Relaxed crystal structures

Ca4NiO5 (P-3m1), relaxed in r2SCAN+U:
{"group": "P-3m1", "cell": {"a": 3.262, "c": 13.766}, "sites": [["Ca", "2d", "1/3", "2/3", 0.183], ["Ca", "2d", "1/3", "2/3", 0.3972], ["Ni", "1a", 0, 0, 0], ["O", "1b", 0, 0, 0.5], ["O", "2d", "1/3", "2/3", 0.7082], ["O", "2d", "1/3", "2/3", 0.9201]]}

Ca4NiO5 (P-3m1), relaxed in r2SCAN+U:
{"group": "P-3m1", "cell": {"a": 3.315, "c": 80.332}, "sites": [["O", "1a", 0, 0, 0], ["Ni", "2d", "1/3", "2/3", 0.0137], ["O", "2d", "2/3", "1/3", 0.0273], ["Ni", "2c", 0, 0, 0.041], ["O", "2d", "1/3", "2/3", 0.0546], ["Ni", "2d", "2/3", "1/3", 0.0683], ["O", "2c", 0, 0, 0.0818], ["Ca", "2d", "1/3", "2/3", 0.0987], ["O", "2d", "2/3", "1/3", 0.1161], ["Ca", "2c", 0, 0, 0.1336], ["O", "2d", "1/3", "2/3", 0.1511], ["Ca", "2d", "2/3", "1/3", 0.1685], ["O", "2c", 0, 0, 0.186], ["Ca", "2d", "1/3", "2/3", 0.2034], ["O", "2d", "2/3", "1/3", 0.2209], ["Ca", "2c", 0, 0, 0.2383], ["O", "2d", "1/3", "2/3", 0.2558], ["Ca", "2d", "2/3", "1/3", 0.2732], ["O", "2c", 0, 0, 0.2907], ["Ca", "2d", "1/3", "2/3", 0.3081], ["O", "2d", "2/3", "1/3", 0.3256], ["Ca", "2c", 0, 0, 0.343], ["O", "2d", "1/3", "2/3", 0.3604], ["Ca", "2d", "2/3", "1/3", 0.3779], ["O", "2c", 0, 0, 0.3953], ["Ca", "2d", "1/3", "2/3", 0.4128], ["O", "2d", "2/3", "1/3", 0.4302], ["Ca", "2c", 0, 0, 0.4477], ["O", "2d", "1/3", "2/3", 0.4651], ["Ca", "2d", "2/3", "1/3", 0.4826], ["O", "1b", 0, 0, 0.5]]}

Ca4NiO5 (P4/nmm), relaxed in r2SCAN+U:
{"group": "P4/nmm", "origin": 2, "cell": {"a": 3.336, "c": 93.047}, "sites": [["Ni", "2c", 0.25, 0.25, 0.0105], ["O", "2c", 0.25, 0.25, 0.9894], ["Ni", "2c", 0.25, 0.25, 0.9682], ["O", "2c", 0.25, 0.25, 0.0316], ["Ni", "2c", 0.25, 0.25, 0.0527], ["O", "2c", 0.25, 0.25, 0.9469], ["Ni", "2c", 0.25, 0.25, 0.9256], ["O", "2c", 0.25, 0.25, 0.0735], ["Ca", "2c", 0.25, 0.25, 0.0971], ["O", "2c", 0.25, 0.25, 0.903], ["Ca", "2c", 0.25, 0.25, 0.8768], ["O", "2c", 0.25, 0.25, 0.1233], ["Ca", "2c", 0.25, 0.25, 0.1492], ["O", "2c", 0.25, 0.25, 0.8509], ["Ca", "2c", 0.25, 0.25, 0.8248], ["O", "2c", 0.25, 0.25, 0.1752], ["Ca", "2c", 0.25, 0.25, 0.2012], ["O", "2c", 0.25, 0.25, 0.7988], ["Ca", "2c", 0.25, 0.25, 0.7729], ["O", "2c", 0.25, 0.25, 0.2272], ["Ca", "2c", 0.25, 0.25, 0.2531], ["O", "2c", 0.25, 0.25, 0.7469], ["Ca", "2c", 0.25, 0.25, 0.7209], ["O", "2c", 0.25, 0.25, 0.2791], ["Ca", "2c", 0.25, 0.25, 0.3051], ["O", "2c", 0.25, 0.25, 0.6949], ["Ca", "2c", 0.25, 0.25, 0.6689], ["O", "2c", 0.25, 0.25, 0.3311], ["Ca", "2c", 0.25, 0.25, 0.3571], ["O", "2c", 0.25, 0.25, 0.6429], ["Ca", "2c", 0.25, 0.25, 0.6169], ["O", "2c", 0.25, 0.25, 0.3831], ["Ca", "2c", 0.25, 0.25, 0.4091], ["O", "2c", 0.25, 0.25, 0.5909], ["Ca", "2c", 0.25, 0.25, 0.565], ["O", "2c", 0.25, 0.25, 0.435], ["Ca", "2c", 0.25, 0.25, 0.461], ["O", "2c", 0.25, 0.25, 0.539], ["Ca", "2c", 0.25, 0.25, 0.513], ["O", "2c", 0.25, 0.25, 0.487]]}

Ca4NiO5 (Pmn21), relaxed in r2SCAN+U:
{"group": "Pmn2_1", "cell": {"a": 3.35, "b": 92.351, "c": 3.372}, "sites": [["Ca", "2a", 0, 0.013, 0], ["Ca", "2a", 0, 0.0652, 0], ["Ca", "2a", 0, 0.1173, 0], ["Ca", "2a", 0, 0.1695, 0], ["Ca", "2a", 0, 0.2217, 0], ["Ca", "2a", 0, 0.2738, 0], ["Ca", "2a", 0, 0.326, 0], ["Ca", "2a", 0, 0.3781, 0.0003], ["Ca", "2a", 0, 0.5958, 0.0023], ["Ca", "2a", 0, 0.648, 0], ["Ca", "2a", 0, 0.7001, 0], ["Ca", "2a", 0, 0.7523, 0], ["Ca", "2a", 0, 0.8044, 0], ["Ca", "2a", 0, 0.8566, 0], ["Ca", "2a", 0, 0.9087, 0], ["Ca", "2a", 0, 0.9609, 0], ["Ni", "2a", 0, 0.4272, 0.0399], ["Ni", "2a", 0, 0.4688, 0.0311], ["Ni", "2a", 0, 0.5103, 0.0312], ["Ni", "2a", 0, 0.5516, 0.0287], ["O", "2a", 0, 0.0391, 0], ["O", "2a", 0, 0.0913, 0], ["O", "2a", 0, 0.1434, 0], ["O", "2a", 0, 0.1956, 0], ["O", "2a", 0, 0.2477, 0], ["O", "2a", 0, 0.2999, 0], ["O", "2a", 0, 0.3521, 0], ["O", "2a", 0, 0.4044, 0.9982], ["O", "2a", 0, 0.4479, 0.8944], ["O", "2a", 0, 0.4896, 0.8917], ["O", "2a", 0, 0.531, 0.8914], ["O", "2a", 0, 0.5721, 0.903], ["O", "2a", 0, 0.622, 0.9999], ["O", "2a", 0, 0.674, 0], ["O", "2a", 0, 0.7262, 0], ["O", "2a", 0, 0.7783, 0], ["O", "2a", 0, 0.8305, 0], ["O", "2a", 0, 0.8827, 0], ["O", "2a", 0, 0.9348, 0], ["O", "2a", 0, 0.987, 0]]}

Ca4NiO5 (Imm2), relaxed in r2SCAN+U:
{"group": "Imm2", "cell": {"a": 3.351, "b": 23.119, "c": 3.368}, "sites": [["Ni", "2a", 0, 0, 0.045], ["O", "2b", 0, 0.5, 0.9028], ["O", "4d", 0, 0.0921, -0.0058], ["Ca", "4d", 0, 0.1978, -0.0028], ["O", "4d", 0, 0.3014, -0.0036], ["Ca", "4d", 0, 0.4063, 0.0006]]}

Ca4MgO5 (R-3m), no spin, relaxed in r2SCAN+U:
{"group": "R-3m", "cell": {"a": 3.312, "c": 40.621}, "sites": [["Mg", "3a", 0, 0, 0], ["Ca", "6c", 0, 0, 0.3964], ["Ca", "6c", 0, 0, 0.2012], ["O", "6c", 0, 0, 0.3046], ["O", "6c", 0, 0, 0.0976], ["O", "3b", 0, 0, 0.5]]}

Ca4MgO5 (Pmn21), no spin, relaxed in r2SCAN+U:
{"group": "Pmn2_1", "cell": {"a": 3.366, "b": 92.321, "c": 3.38}, "sites": [["Ca", "2a", 0, 0.013, -0.0041], ["Ca", "2a", 0, 0.0651, -0.0041], ["Ca", "2a", 0, 0.1172, -0.0042], ["Ca", "2a", 0, 0.1692, -0.0043], ["Ca", "2a", 0, 0.2213, -0.0044], ["Ca", "2a", 0, 0.2734, -0.0045], ["Ca", "2a", 0, 0.3255, -0.0046], ["Ca", "2a", 0, 0.3776, -0.0042], ["Ca", "2a", 0, 0.5965, 0], ["Ca", "2a", 0, 0.6485, -0.0046], ["Ca", "2a", 0, 0.7006, -0.0045], ["Ca", "2a", 0, 0.7526, -0.0044], ["Ca", "2a", 0, 0.8047, -0.0043], ["Ca", "2a", 0, 0.8568, -0.0042], ["Ca", "2a", 0, 0.9089, -0.0041], ["Ca", "2a", 0, 0.9609, -0.0041], ["Mg", "2a", 0, 0.4271, 0.0559], ["Mg", "2a", 0, 0.4688, 0.0643], ["Mg", "2a", 0, 0.5104, 0.0648], ["Mg", "2a", 0, 0.5518, 0.0643], ["O", "2a", 0, 0.0391, -0.0041], ["O", "2a", 0, 0.0911, -0.0041], ["O", "2a", 0, 0.1432, -0.0042], ["O", "2a", 0, 0.1953, -0.0043], ["O", "2a", 0, 0.2474, -0.0044], ["O", "2a", 0, 0.2994, -0.0045], ["O", "2a", 0, 0.3515, -0.0046], ["O", "2a", 0, 0.404, 0.993], ["O", "2a", 0, 0.448, 0.9088], ["O", "2a", 0, 0.4896, 0.9077], ["O", "2a", 0, 0.5311, 0.9076], ["O", "2a", 0, 0.5725, 0.9117], ["O", "2a", 0, 0.6226, 0.9951], ["O", "2a", 0, 0.6745, -0.0046], ["O", "2a", 0, 0.7266, -0.0045], ["O", "2a", 0, 0.7787, -0.0044], ["O", "2a", 0, 0.8308, -0.0042], ["O", "2a", 0, 0.8828, -0.0042], ["O", "2a", 0, 0.9349, -0.0041], ["O", "2a", 0, 0.987, -0.0041]]}

Ca4NiO5 (Pmn21), relaxed in r2SCAN+U:
{"group": "Pmn2_1", "cell": {"a": 3.284, "b": 32.938, "c": 4.725}, "sites": [["Ni", "2a", 0, 0.0198, 0.0198], ["O", "2a", 0, 0.023, 0.4863], ["Ni", "2a", 0, 0.9355, 0.03], ["O", "2a", 0, 0.9402, 0.4872], ["Ca", "2a", 0, 0.1085, 0.0176], ["O", "2a", 0, 0.1082, 0.5169], ["Ca", "2a", 0, 0.8394, 0.0178], ["O", "2a", 0, 0.8388, 0.5178], ["Ca", "2a", 0, 0.2129, 0.0178], ["O", "2a", 0, 0.2127, 0.5178], ["Ca", "2a", 0, 0.7349, 0.0178], ["O", "2a", 0, 0.7348, 0.5178], ["Ca", "2a", 0, 0.3173, 0.0178], ["O", "2a", 0, 0.3172, 0.5178], ["Ca", "2a", 0, 0.6305, 0.0178], ["O", "2a", 0, 0.6305, 0.5178], ["Ca", "2a", 0, 0.4217, 0.0178], ["O", "2a", 0, 0.4217, 0.5178], ["Ca", "2a", 0, 0.5261, 0.0178], ["O", "2a", 0, 0.5261, 0.5178]]}
